Relaxed structures from a DFT study of the I2 stacking fault on (0001) in a random hcp Ru0.917Ti0.083 alloy

They can include metastable forms and reference structures, such as a clean host or a free molecule. Learned potentials proposed many of the starting structures, and made any amorphous part.

The alloy (Ru66Ti6), relaxed in r2SCAN:
72
Lattice="8.1359 -4.6973 0 0 9.3946 0 -1.356 -0.7829 12.9426" pbc="T T T"
Ru 4.077 -2.346 1.13
Ru 6.805 -2.338 1.115
Ru 2.742 -0.069 1.074
Ru 5.381 -0.066 1.093
Ru 0.015 0.011 1.066
Ru 1.322 2.4 1.073
Ru 4.041 2.368 1.144
Ti 6.762 2.362 1.056
Ru 0.022 4.66 1.108
Ru 2.69 4.674 1.097
Ru 5.415 4.69 1.095
Ru 1.387 7.075 1.115
Ru 6.779 -3.922 3.245
Ru 5.429 -1.564 3.246
Ti 1.384 0.802 3.229
Ru 4.099 0.79 3.209
Ru 2.707 3.141 3.231
Ru 5.428 3.106 3.242
Ru 1.345 5.475 3.227
Ru 4.067 5.46 3.246
Ru 0.009 7.831 3.248
Ru 2.712 -1.586 3.261
Ru 6.778 0.792 3.262
Ru -0.008 3.131 3.251
Ru 4.083 -2.364 5.35
Ru 6.787 -2.357 5.354
Ru -0.004 -0.006 5.424
Ru 2.662 -0.025 5.367
Ru 5.424 -0.008 5.376
Ti 4.038 2.348 5.374
Ru 6.789 2.34 5.361
Ru 1.329 2.358 5.41
Ru -0.004 4.694 5.378
Ru 2.705 4.724 5.357
Ru 5.428 4.706 5.363
Ru 1.338 7.05 5.356
Ru 6.761 -3.897 7.535
Ru 5.429 -1.56 7.528
Ti 2.711 -1.542 7.454
Ru 1.34 0.797 7.527
Ru 6.77 0.786 7.525
Ru -0.008 3.144 7.549
Ru 1.36 5.473 7.534
Ru 4.062 5.467 7.515
Ru -0.003 7.838 7.545
Ru 4.102 0.791 7.554
Ru 2.723 3.146 7.557
Ru 5.416 3.129 7.55
Ru 0.013 -0.009 9.644
Ru 6.788 2.342 9.649
Ru 6.809 -2.363 9.668
Ru 2.701 -0.015 9.672
Ru 5.429 0.006 9.662
Ru 4.056 2.346 9.66
Ru 1.357 2.352 9.659
Ru 0.001 4.704 9.651
Ru 2.7 4.713 9.663
Ru 5.433 4.696 9.657
Ru 1.364 7.051 9.682
Ti 4.121 -2.37 9.764
Ru 6.729 -3.925 11.8
Ru 2.694 -1.543 11.846
Ru 4.094 0.748 11.773
Ti 1.35 0.776 11.832
Ru 6.801 0.774 11.77
Ru -0.001 3.192 11.81
Ru 2.745 3.171 11.811
Ru 5.42 3.163 11.781
Ru 4.075 5.43 11.831
Ru 1.35 5.466 11.789
Ru -0.031 7.822 11.845
Ru 5.455 -1.516 11.855

The alloy (Ru66Ti6), relaxed in r2SCAN:
72
Lattice="8.1359 -4.6973 0 0 9.3946 0 0 -1.5658 12.9412" pbc="T T T"
Ru 6.785 -3.905 1.037
Ru 2.75 -1.58 1
Ru 5.412 -1.548 0.984
Ru 1.328 0.827 1.022
Ru 6.758 0.762 1.02
Ru 0.027 3.112 1.016
Ru 5.389 3.113 0.986
Ru 1.4 5.466 1.011
Ru 4.048 5.471 1.016
Ru 4.121 0.781 1.067
Ru 2.701 3.143 1.063
Ti 0.002 7.845 1.103
Ti 2.707 0.003 3.219
Ru 5.477 -0.043 3.181
Ru 6.784 2.339 3.242
Ru 4.056 2.395 3.204
Ru 2.703 4.686 3.25
Ru 5.441 4.671 3.245
Ru 8.081 -4.674 3.296
Ru 4.082 -2.388 3.278
Ru 6.8 -2.358 3.269
Ru 8.119 0.023 3.269
Ru 1.348 2.375 3.254
Ru 1.348 6.996 3.269
Ti 5.395 1.556 5.347
Ru 5.436 -3.142 5.38
Ru 1.362 -0.786 5.424
Ru 4.022 -0.807 5.391
Ru 6.778 -0.786 5.401
Ru 0.016 1.558 5.395
Ru 2.693 1.577 5.422
Ru 1.349 3.919 5.409
Ru 4.067 3.933 5.407
Ru 6.773 3.917 5.399
Ru 0 6.253 5.41
Ru 2.705 6.266 5.369
Ti 4.067 -2.314 7.448
Ru 8.117 -4.683 7.536
Ru 6.782 -2.343 7.51
Ru 2.692 0.02 7.535
Ru 8.126 0.007 7.516
Ru 6.775 2.346 7.54
Ru 1.349 2.364 7.524
Ru 4.077 2.359 7.542
Ru 2.711 4.689 7.535
Ru 5.419 4.684 7.504
Ru 1.347 7.059 7.53
Ru 5.457 0.016 7.556
Ru 1.359 -0.782 9.647
Ru 4.056 -0.784 9.691
Ru 6.784 -0.765 9.689
Ru 0.032 1.553 9.69
Ru 2.7 1.58 9.679
Ru 5.418 1.563 9.661
Ru 1.355 3.921 9.677
Ru 4.049 3.921 9.696
Ru 6.793 3.91 9.689
Ru 0.005 6.259 9.715
Ru 2.71 6.269 9.691
Ti 5.458 -3.15 9.774
Ru 8.124 -4.698 11.827
Ru 4.058 -2.356 11.828
Ru 6.795 -2.352 11.829
Ti 2.717 -0.003 11.829
Ru 5.446 0.003 11.811
Ru 4.079 2.347 11.805
Ru 6.785 2.343 11.801
Ru 1.345 2.355 11.817
Ru 0.008 4.707 11.801
Ru 2.71 4.702 11.822
Ru 5.425 4.681 11.82
Ru 1.364 7.037 11.816

The alloy (Ru66Ti6), relaxed in r2SCAN:
72
Lattice="8.1359 -4.6973 0 0 9.3946 0 1.356 -0.7829 12.9418" pbc="T T T"
Ru 6.785 -3.91 1.026
Ru 2.708 -1.552 1.035
Ru 5.427 -1.568 1.014
Ru 8.167 -1.588 1.039
Ru 1.336 0.786 1.031
Ru 4.084 0.782 1.036
Ru 6.779 0.793 1.028
Ru 5.39 3.112 1.025
Ru 2.708 3.15 1.045
Ru 1.363 5.489 1.02
Ru 4.055 5.482 1.026
Ti 8.113 3.139 1.066
Ru 2.692 6.259 3.142
Ru 8.073 -3.169 3.173
Ru 4.097 -0.797 3.176
Ru 6.786 -0.752 3.163
Ti 2.714 1.547 3.173
Ru 5.459 1.535 3.161
Ru 8.167 1.516 3.19
Ru 1.349 3.966 3.179
Ru 4.089 3.973 3.192
Ru 6.747 3.957 3.189
Ru 5.429 6.253 3.157
Ru 1.326 8.577 3.245
Ru 5.389 0.004 5.34
Ru 8.184 -4.679 5.382
Ru 6.828 -2.358 5.375
Ru 8.14 -0.064 5.405
Ru 2.715 -0.049 5.44
Ru 1.352 2.355 5.427
Ru 4.063 2.377 5.424
Ti 6.775 2.369 5.378
Ru 2.707 4.669 5.417
Ru 5.39 4.709 5.409
Ru 4.033 7.047 5.381
Ru 1.397 7.056 5.427
Ti 5.413 -1.544 7.444
Ru 2.708 3.139 7.544
Ru 1.343 5.483 7.548
Ru 6.762 5.468 7.529
Ru 2.715 -1.559 7.558
Ru 8.124 -1.56 7.55
Ru 1.34 0.792 7.567
Ru 4.063 0.793 7.557
Ru 6.81 0.79 7.574
Ru 5.43 3.131 7.557
Ru 8.128 3.126 7.564
Ru 4.074 5.472 7.568
Ru 2.718 0.007 9.644
Ru 8.15 -4.7 9.667
Ti 6.823 -2.38 9.737
Ru 4.08 -2.349 9.694
Ru 5.421 -0.006 9.69
Ru 8.126 0.008 9.674
Ru 1.383 2.339 9.696
Ru 6.77 2.343 9.671
Ru 4.062 2.356 9.67
Ru 2.716 4.697 9.658
Ru 5.404 4.703 9.68
Ru 1.356 7.042 9.702
Ru 1.339 0.789 11.835
Ru 6.806 0.79 11.827
Ru 2.7 3.143 11.836
Ru 5.435 3.14 11.829
Ru 8.136 3.128 11.828
Ru 1.354 5.486 11.8
Ru 2.719 7.817 11.806
Ru 5.417 -1.579 11.864
Ru 8.152 -1.561 11.893
Ti 4.068 0.792 11.883
Ru 4.069 5.494 11.859
Ru 6.781 5.472 11.861

The alloy (Ru66Ti6), relaxed in r2SCAN:
72
Lattice="8.1359 -4.6973 0 0 9.3946 0 -1.356 0.7829 12.9443" pbc="T T T"
Ru 5.424 -1.566 1.049
Ru 2.701 3.169 1.047
Ru 6.779 -3.903 1.057
Ru 2.717 -1.557 1.055
Ru 1.327 0.784 1.052
Ru 4.09 0.769 1.06
Ru 6.779 0.786 1.06
Ru 0.029 3.112 1.065
Ru 5.388 3.11 1.062
Ru 1.366 5.482 1.056
Ru 4.053 5.477 1.06
Ti -0.018 7.845 1.066
Ru 1.376 -0.793 3.215
Ru 4.073 -0.799 3.175
Ru 6.786 -0.788 3.167
Ru -0.01 1.567 3.163
Ti 2.743 1.579 3.183
Ru 5.462 1.573 3.159
Ru 1.344 3.916 3.197
Ru 4.079 3.932 3.18
Ru 6.781 3.892 3.187
Ru -0.008 6.276 3.214
Ru 2.709 6.266 3.151
Ru 5.419 6.251 3.187
Ru 6.799 -3.895 5.333
Ru 2.739 -1.574 5.298
Ru 5.416 -1.547 5.317
Ru 4.12 0.731 5.344
Ru 6.783 0.735 5.341
Ru 1.298 0.8 5.35
Ru 0.022 3.11 5.291
Ru 1.382 5.472 5.324
Ru 4.02 5.506 5.324
Ru 0.049 7.864 5.315
Ti 5.414 3.113 5.352
Ru 2.657 3.158 5.381
Ti 2.652 0.047 7.425
Ru 5.479 0.02 7.509
Ru 2.725 4.704 7.532
Ru 4.095 7.015 7.536
Ru -0.069 9.387 7.542
Ru 6.737 -2.368 7.575
Ru 6.808 2.317 7.6
Ru 1.36 2.368 7.593
Ru 4.052 2.354 7.584
Ru 0 4.738 7.568
Ru 5.405 4.719 7.583
Ru 1.329 7.015 7.589
Ru 5.437 -3.136 9.697
Ru 1.365 -0.783 9.709
Ti 4.108 -0.802 9.736
Ru 6.799 -0.801 9.717
Ru 0.007 1.565 9.675
Ru 2.717 1.557 9.708
Ru 5.41 1.567 9.691
Ru 1.357 3.919 9.701
Ru 4.053 3.912 9.725
Ru 6.775 3.911 9.714
Ru 0.01 6.26 9.707
Ru 2.699 6.275 9.698
Ru 6.755 -2.338 11.819
Ru 6.773 2.349 11.812
Ru 4.094 2.353 11.824
Ru -0.018 4.703 11.819
Ru 2.725 4.709 11.808
Ru 5.426 4.696 11.82
Ru 1.357 7.058 11.836
Ru 0.005 9.372 11.794
Ru 2.707 -0.02 11.852
Ru 5.431 0.002 11.864
Ti 1.358 2.356 11.89
Ru 4.066 7.038 11.868

The alloy (Ru66Ti6), relaxed in r2SCAN:
72
Lattice="8.1359 -4.6973 0 0 9.3946 0 0 1.5658 12.9409" pbc="T T T"
Ru 5.428 -1.565 1.038
Ru 1.324 0.792 1.046
Ti 8.124 3.144 1.028
Ru 2.699 3.164 1.038
Ru 1.372 5.483 1.034
Ru 6.781 5.496 1.04
Ru 4.091 0.759 1.054
Ru 6.782 0.782 1.061
Ru 0.03 3.112 1.057
Ru 5.384 3.108 1.062
Ru 4.062 5.49 1.054
Ru 2.727 7.839 1.063
Ru 8.127 -3.136 3.22
Ru 4.07 -0.807 3.222
Ru 6.787 -0.783 3.191
Ti 2.743 1.576 3.166
Ru 5.472 1.562 3.173
Ru 8.131 1.565 3.238
Ru 1.347 3.917 3.226
Ru 4.08 3.94 3.202
Ru 6.781 3.894 3.2
Ru 5.425 6.243 3.209
Ru 2.711 6.255 3.183
Ru 1.367 8.6 3.245
Ru 5.439 -1.574 5.302
Ru 4.032 0.751 5.327
Ru 0.004 3.124 5.311
Ru 8.131 3.119 5.332
Ru 1.36 5.48 5.334
Ru 4.072 5.506 5.347
Ru 6.773 5.48 5.339
Ru 2.712 7.824 5.325
Ru 1.368 0.782 5.366
Ru 6.78 0.765 5.355
Ru 2.697 3.134 5.35
Ti 5.398 3.11 5.37
Ru 8.118 -3.129 7.472
Ti 4.027 -0.818 7.461
Ru 6.811 -0.807 7.46
Ru 2.729 1.614 7.46
Ru 5.43 1.569 7.509
Ru 8.106 1.569 7.473
Ru 1.356 3.909 7.494
Ru 4.042 3.94 7.518
Ru 6.79 3.925 7.485
Ru 2.659 6.23 7.473
Ru 5.457 6.244 7.483
Ru 1.312 8.602 7.482
Ru 6.772 -2.368 9.691
Ru 2.68 0.027 9.726
Ti 5.5 0.047 9.719
Ru 1.329 2.324 9.675
Ru 4.077 2.357 9.685
Ru 6.794 2.354 9.712
Ru 0.044 4.704 9.736
Ru 2.726 4.73 9.684
Ru 5.375 4.711 9.724
Ru 4.046 7.02 9.733
Ru 1.388 7.058 9.7
Ru 0.019 9.421 9.746
Ru 8.114 -1.555 11.837
Ru 1.37 0.772 11.833
Ru 5.445 3.136 11.844
Ru 5.419 -1.564 11.878
Ru 4.068 0.765 11.875
Ru 6.785 0.79 11.877
Ti 2.717 3.13 11.883
Ru 8.131 3.134 11.85
Ru 1.34 5.486 11.85
Ru 4.084 5.495 11.86
Ru 6.779 5.48 11.865
Ru 2.712 7.841 11.852

The alloy (Ru66Ti6), relaxed in r2SCAN:
72
Lattice="8.1359 -4.6973 0 0 9.3946 0 1.356 0.7829 12.9397" pbc="T T T"
Ti 8.124 3.142 1.047
Ru 5.434 -1.565 1.096
Ru 8.158 -1.583 1.065
Ru 1.338 0.788 1.075
Ru 4.08 0.764 1.07
Ru 6.786 0.777 1.07
Ru 2.703 3.143 1.051
Ru 5.391 3.108 1.071
Ru 1.364 5.483 1.084
Ru 4.066 5.487 1.08
Ru 6.784 5.484 1.082
Ru 2.718 7.849 1.076
Ru 8.131 -3.138 3.212
Ru 4.073 -0.804 3.231
Ru 6.791 -0.776 3.18
Ti 2.733 1.579 3.159
Ru 5.473 1.563 3.172
Ru 8.137 1.566 3.224
Ru 1.35 3.919 3.208
Ru 4.072 3.94 3.183
Ru 6.784 3.895 3.187
Ru 5.423 6.249 3.198
Ru 2.712 6.261 3.182
Ru 1.371 8.611 3.239
Ru 5.441 -1.57 5.339
Ru 8.138 -1.567 5.333
Ru 4.029 0.766 5.347
Ru 8.142 3.126 5.347
Ru 2.708 7.827 5.338
Ru 1.35 0.787 5.411
Ru 6.781 0.771 5.376
Ru 2.689 3.139 5.385
Ti 5.396 3.126 5.36
Ru 1.36 5.48 5.383
Ru 4.067 5.507 5.364
Ru 6.78 5.498 5.361
Ru 8.113 -3.116 7.493
Ru 6.77 -0.774 7.489
Ti 4.054 -0.744 7.465
Ru 2.696 1.584 7.465
Ru 5.445 1.576 7.508
Ru 8.13 1.572 7.472
Ru 1.345 3.923 7.497
Ru 4.067 3.921 7.502
Ru 6.774 3.922 7.481
Ru 2.719 6.257 7.487
Ru 5.411 6.257 7.481
Ru 1.345 8.627 7.496
Ru 8.181 -1.556 9.623
Ru 1.382 0.768 9.636
Ru 6.772 0.809 9.646
Ru 8.119 3.136 9.634
Ru 2.684 3.157 9.63
Ru 5.436 3.154 9.576
Ru 4.036 5.436 9.645
Ru 1.358 5.468 9.626
Ru 2.669 7.832 9.645
Ru 4.054 0.775 9.652
Ru 6.808 5.438 9.654
Ti 5.464 -1.603 9.755
Ru 2.732 -0.037 11.792
Ru 8.119 4.724 11.848
Ru 1.361 7.015 11.835
Ru 6.801 -2.383 11.905
Ru 5.459 -0.007 11.885
Ru 8.127 -0.002 11.869
Ru 1.313 2.313 11.863
Ti 4.094 2.327 11.85
Ru 6.833 2.326 11.864
Ru 2.696 4.74 11.856
Ru 5.433 4.782 11.851
Ru 4.033 7.036 11.915

The alloy (Ru66Ti6), relaxed in r2SCAN:
72
Lattice="8.1359 -4.6973 0 0 9.3945 0 -1.356 -0.7829 12.9441" pbc="T T T"
Ti -0.046 -0.011 0.969
Ru 4.064 -2.375 1.129
Ru 6.744 -2.314 1.093
Ru 2.718 0.022 1.081
Ru 5.46 0.012 1.15
Ru 4.041 2.336 1.088
Ru 6.777 2.31 1.089
Ru 1.374 2.386 1.086
Ru 0.003 4.705 1.088
Ru 2.724 4.711 1.104
Ru 5.384 4.703 1.106
Ru 1.395 7.027 1.113
Ru 6.796 -3.905 3.243
Ru 2.705 -1.582 3.246
Ru 5.429 -1.564 3.224
Ru 4.096 0.8 3.247
Ru 6.786 0.785 3.235
Ru -0.017 3.124 3.244
Ru 2.728 3.123 3.241
Ru 5.441 3.125 3.233
Ru 1.351 5.484 3.25
Ru 0.018 7.829 3.24
Ti 1.403 0.796 3.266
Ru 4.078 5.481 3.263
Ru 0.013 4.689 5.348
Ru 2.707 4.701 5.333
Ru 4.049 -2.357 5.35
Ru 6.785 -2.369 5.357
Ru -0.01 -0.002 5.391
Ru 2.709 -0.016 5.391
Ti 5.42 -0.004 5.384
Ru 1.352 2.361 5.424
Ru 4.069 2.364 5.351
Ru 6.775 2.362 5.376
Ru 5.424 4.694 5.357
Ru 1.363 7.047 5.372
Ru 2.695 -1.566 7.548
Ru 1.353 0.775 7.48
Ru -0.021 3.141 7.518
Ru 2.721 3.123 7.529
Ru 5.423 3.113 7.514
Ru 1.35 5.477 7.537
Ru 0.005 7.822 7.527
Ru 6.793 -3.896 7.557
Ru 5.443 -1.557 7.557
Ru 4.063 0.8 7.573
Ru 6.777 0.781 7.563
Ti 4.081 5.481 7.552
Ru 4.069 2.36 9.644
Ru 1.36 7.047 9.629
Ru 4.036 -2.359 9.694
Ru 6.776 -2.363 9.651
Ru 0.002 -0.012 9.666
Ru 2.711 0.005 9.659
Ru 5.41 0.001 9.666
Ru 6.775 2.35 9.656
Ti 1.359 2.36 9.672
Ru 0.006 4.701 9.666
Ru 2.703 4.726 9.706
Ru 5.422 4.693 9.668
Ru 6.794 -3.88 11.786
Ru 5.468 -1.563 11.8
Ru 1.316 0.768 11.85
Ru 4.061 0.834 11.785
Ru 6.778 0.794 11.795
Ru -0.039 3.141 11.829
Ru 5.398 3.096 11.786
Ru 4.116 5.438 11.799
Ru 1.327 5.451 11.811
Ru 0 7.806 11.776
Ti 2.694 -1.573 11.875
Ru 2.743 3.123 11.863

The alloy (Ru66Ti6), relaxed in r2SCAN:
72
Lattice="8.1359 -4.6973 0 0 9.3945 0 0 -1.5658 12.9432" pbc="T T T"
Ru 6.774 -3.896 1.008
Ru 8.077 -1.547 1.018
Ti 1.346 0.804 0.976
Ru 6.764 0.797 0.978
Ru 5.425 3.124 1.001
Ru 2.765 3.154 1.01
Ru 1.363 5.49 1.025
Ru 4.059 5.509 1.004
Ru 0.026 7.796 1.019
Ru 2.697 -1.646 1.055
Ru 5.432 -1.567 1.059
Ru 4.133 0.825 1.08
Ru 8.103 -4.711 3.249
Ru 6.795 -2.386 3.173
Ru 4.12 -2.344 3.25
Ru 5.424 0.001 3.23
Ru 4.051 2.36 3.235
Ru 0.044 4.7 3.233
Ru 1.329 7.008 3.235
Ti 2.767 -0.035 3.292
Ru 1.331 2.395 3.28
Ru 6.794 2.356 3.263
Ru 2.673 4.682 3.268
Ru 5.45 4.679 3.293
Ru 5.406 -3.148 5.396
Ru 1.348 -0.792 5.421
Ru 4.067 -0.801 5.415
Ti 6.772 -0.795 5.393
Ru 0.012 1.545 5.376
Ru 2.705 1.57 5.429
Ru 5.424 1.573 5.383
Ru 8.129 1.569 5.396
Ru 1.362 3.906 5.389
Ru 4.064 3.919 5.374
Ru 6.788 3.911 5.387
Ru 2.719 6.275 5.4
Ru 6.809 -2.34 7.533
Ru 2.708 -0.003 7.49
Ru 4.081 2.331 7.511
Ru 6.773 2.322 7.516
Ru 1.337 2.354 7.519
Ru -0.001 4.688 7.547
Ru 2.704 4.699 7.512
Ti 5.441 4.696 7.512
Ru 1.356 7.041 7.52
Ru 4.055 -2.348 7.558
Ru 0.016 0.018 7.55
Ru 5.425 0.022 7.565
Ru 2.715 6.262 9.647
Ru 5.401 -3.137 9.711
Ru 8.123 -3.143 9.676
Ru 1.347 -0.793 9.701
Ru 4.07 -0.784 9.67
Ru 6.77 -0.781 9.671
Ti 2.714 1.575 9.685
Ru 5.437 1.578 9.703
Ru 8.127 1.572 9.689
Ru 1.36 3.925 9.709
Ru 4.061 3.94 9.71
Ru 6.773 3.904 9.7
Ru 6.784 -2.332 11.805
Ru 0.003 0.01 11.801
Ru 2.673 0.033 11.814
Ru 5.423 0.011 11.799
Ru 8.133 -0.005 11.8
Ru 1.356 2.334 11.823
Ru 4.081 2.357 11.848
Ru 6.789 2.35 11.833
Ru 2.717 4.689 11.816
Ru 5.418 4.69 11.802
Ru 1.345 7.041 11.8
Ti 4.028 -2.323 11.862

The alloy (Ru66Ti6), relaxed in r2SCAN:
72
Lattice="8.1359 -4.6973 0 0 9.3945 0 1.356 -0.7829 12.9429" pbc="T T T"
Ru 5.429 -1.576 1.026
Ru 8.15 -1.567 1.027
Ti 1.358 0.743 0.973
Ru 6.772 0.775 1.009
Ru 2.7 3.144 1.004
Ru 5.412 3.117 1.034
Ru 8.124 3.119 1.022
Ru 1.352 5.491 1.027
Ru 4.059 5.498 1.024
Ru 6.774 5.472 1.019
Ru 2.726 7.815 1.049
Ru 4.064 0.792 1.065
Ru 4.093 -0.805 3.135
Ru 1.372 3.915 3.14
Ru 5.444 -3.124 3.167
Ru 8.079 -3.114 3.213
Ru 6.751 -0.815 3.174
Ru 5.479 1.561 3.176
Ru 8.147 1.584 3.153
Ru 4.072 3.934 3.164
Ru 6.813 3.918 3.161
Ru 2.663 6.229 3.179
Ru 1.322 8.575 3.21
Ti 2.781 1.609 3.302
Ru 8.192 -4.703 5.361
Ru 6.778 -2.343 5.359
Ru 2.715 -0.049 5.449
Ru 5.381 0.001 5.382
Ti 8.115 -0.003 5.381
Ru 1.313 2.33 5.435
Ru 6.753 2.405 5.407
Ru 2.747 4.677 5.376
Ru 5.401 4.677 5.36
Ru 4.056 7.046 5.438
Ru 1.397 7.088 5.406
Ru 4.093 2.379 5.468
Ti 6.798 -3.914 7.532
Ru 4.072 0.782 7.545
Ru 2.697 3.14 7.536
Ru 5.438 3.127 7.547
Ru 8.129 3.114 7.548
Ru 4.072 5.477 7.547
Ru 2.715 -1.566 7.564
Ru 5.419 -1.559 7.554
Ru 8.157 -1.554 7.569
Ru 1.367 0.79 7.575
Ru 6.781 0.788 7.558
Ru 1.356 5.47 7.552
Ru 4.084 -2.356 9.643
Ru 6.76 -2.353 9.707
Ru 2.703 -0.012 9.707
Ru 5.436 -0.001 9.658
Ru 8.128 0.004 9.665
Ru 1.342 2.334 9.682
Ti 4.07 2.364 9.658
Ru 6.794 2.354 9.698
Ru 2.713 4.717 9.683
Ru 5.42 4.725 9.705
Ru 8.137 4.685 9.684
Ru 1.348 7.045 9.665
Ru 1.355 0.786 11.828
Ru 4.034 0.815 11.827
Ru 6.786 0.794 11.82
Ru 2.708 3.135 11.84
Ru 1.35 5.476 11.837
Ru 6.775 5.466 11.825
Ru 2.69 7.813 11.808
Ru 8.153 -1.553 11.854
Ti 5.407 -1.539 11.872
Ru 5.437 3.132 11.875
Ru 8.135 3.131 11.868
Ru 4.067 5.462 11.85

The alloy (Ru66Ti6), relaxed in r2SCAN:
72
Lattice="8.1359 -4.6973 0 0 9.3945 0 -1.356 0.7829 12.9413" pbc="T T T"
Ti 1.349 0.744 0.965
Ru 0.014 3.135 1.048
Ru 2.705 3.15 1.025
Ru 5.428 -1.578 1.064
Ru 4.063 0.787 1.07
Ru 6.779 0.776 1.067
Ru 5.426 3.118 1.053
Ru 1.359 5.491 1.059
Ru 4.069 5.503 1.061
Ru 6.769 5.471 1.066
Ru -0.007 7.82 1.051
Ru 2.738 7.805 1.071
Ru 5.436 -3.133 3.177
Ru 1.373 -0.776 3.185
Ru 4.071 -0.796 3.18
Ru 6.786 -0.775 3.173
Ru 0.01 1.571 3.182
Ru 5.457 1.584 3.168
Ru 1.328 3.917 3.183
Ru 4.084 3.915 3.161
Ru 6.792 3.908 3.191
Ru 2.712 6.25 3.178
Ru 0.001 6.26 3.177
Ti 2.761 1.596 3.275
Ru 5.44 -1.582 5.296
Ru 1.326 0.75 5.345
Ru 0.006 3.087 5.316
Ru 5.377 3.15 5.308
Ru 1.419 5.497 5.331
Ru 4.067 5.464 5.3
Ru 6.766 5.472 5.343
Ru 2.684 7.839 5.284
Ru 0.025 7.859 5.334
Ru 4.075 0.74 5.386
Ti 6.8 0.755 5.382
Ru 2.732 3.167 5.351
Ti 4.074 -2.337 7.518
Ru 1.36 2.345 7.527
Ru 4.06 2.337 7.542
Ru 2.711 4.673 7.523
Ru 6.821 -2.338 7.567
Ru 2.703 0.029 7.601
Ru 5.398 0.026 7.583
Ru 6.779 2.375 7.581
Ru -0.004 4.69 7.562
Ru 5.454 4.678 7.571
Ru 1.284 7.006 7.55
Ru -0.021 9.384 7.558
Ru 4.05 -0.791 9.72
Ru 6.759 -0.797 9.685
Ru -0.007 1.566 9.724
Ru 2.721 1.576 9.688
Ru 5.415 1.568 9.735
Ti 1.349 3.937 9.671
Ru 4.071 3.924 9.713
Ru 6.763 3.913 9.7
Ru -0.007 6.278 9.702
Ru 2.706 6.291 9.711
Ru 5.42 6.252 9.707
Ru 1.368 8.6 9.675
Ru 6.773 -2.336 11.813
Ti 2.7 0.026 11.85
Ru 6.776 2.348 11.833
Ru 1.32 2.385 11.834
Ru 4.076 2.371 11.805
Ru 1.357 7.019 11.826
Ru 4.064 7.031 11.82
Ru -0.019 9.378 11.785
Ru 5.435 0.011 11.851
Ru -0.008 4.703 11.857
Ru 2.729 4.704 11.863
Ru 5.425 4.702 11.867

The alloy (Ru66Ti6), relaxed in r2SCAN:
72
Lattice="8.1359 -4.6973 0 0 9.3945 0 0 1.5658 12.9453" pbc="T T T"
Ti 1.361 0.747 0.956
Ru 0.017 3.14 1.044
Ru 2.709 3.149 1.02
Ru 8.121 3.127 1.03
Ru 1.359 5.483 1.035
Ru 5.421 -1.578 1.052
Ru 4.061 0.786 1.058
Ru 6.775 0.775 1.055
Ru 5.424 3.134 1.056
Ru 4.071 5.496 1.055
Ru 6.768 5.47 1.052
Ru 2.729 7.806 1.082
Ru 4.071 -0.801 3.181
Ru 6.793 -0.786 3.182
Ru 0.005 1.572 3.206
Ru 5.457 1.591 3.185
Ru 1.327 3.923 3.21
Ru 4.089 3.92 3.188
Ru 6.792 3.902 3.202
Ru 0.006 6.259 3.185
Ru 2.713 6.252 3.204
Ru 5.429 6.265 3.234
Ru 1.364 8.604 3.235
Ti 2.744 1.593 3.288
Ru 5.404 -1.575 5.314
Ru 1.355 0.779 5.337
Ru 4.062 0.767 5.348
Ti 6.771 0.775 5.344
Ru 0.012 3.119 5.342
Ru 2.709 3.144 5.338
Ru 5.43 3.146 5.328
Ru 8.12 3.136 5.342
Ru 1.355 5.474 5.336
Ru 4.073 5.486 5.323
Ru 6.773 5.473 5.338
Ru 2.727 7.83 5.325
Ru 6.792 3.878 7.449
Ru 2.665 6.295 7.445
Ru 8.131 -3.138 7.477
Ru 4.057 -0.752 7.484
Ru 6.801 -0.803 7.525
Ru 2.733 1.595 7.451
Ru 5.404 1.574 7.533
Ru 4.072 3.85 7.466
Ru 1.323 3.925 7.462
Ti 5.406 6.244 7.549
Ru 0.044 6.266 7.517
Ru 1.353 8.574 7.493
Ti 2.765 4.724 9.641
Ru 6.786 -2.326 9.718
Ru 2.676 -0.025 9.678
Ru 5.464 -0.028 9.675
Ru 8.101 -0.014 9.709
Ru 1.327 2.323 9.748
Ru 6.755 2.347 9.743
Ru 4.107 2.357 9.669
Ru 1.345 7.091 9.711
Ru 4.063 7.121 9.748
Ru 0 9.384 9.699
Ru 5.455 4.672 9.764
Ru 8.131 -1.555 11.837
Ru 1.342 0.769 11.83
Ru 2.675 3.17 11.836
Ru 2.713 7.807 11.847
Ru 5.418 -1.571 11.882
Ti 4.038 0.806 11.863
Ru 6.778 0.794 11.874
Ru 8.133 3.126 11.872
Ru 5.422 3.151 11.853
Ru 1.354 5.478 11.88
Ru 4.076 5.488 11.866
Ru 6.786 5.486 11.887
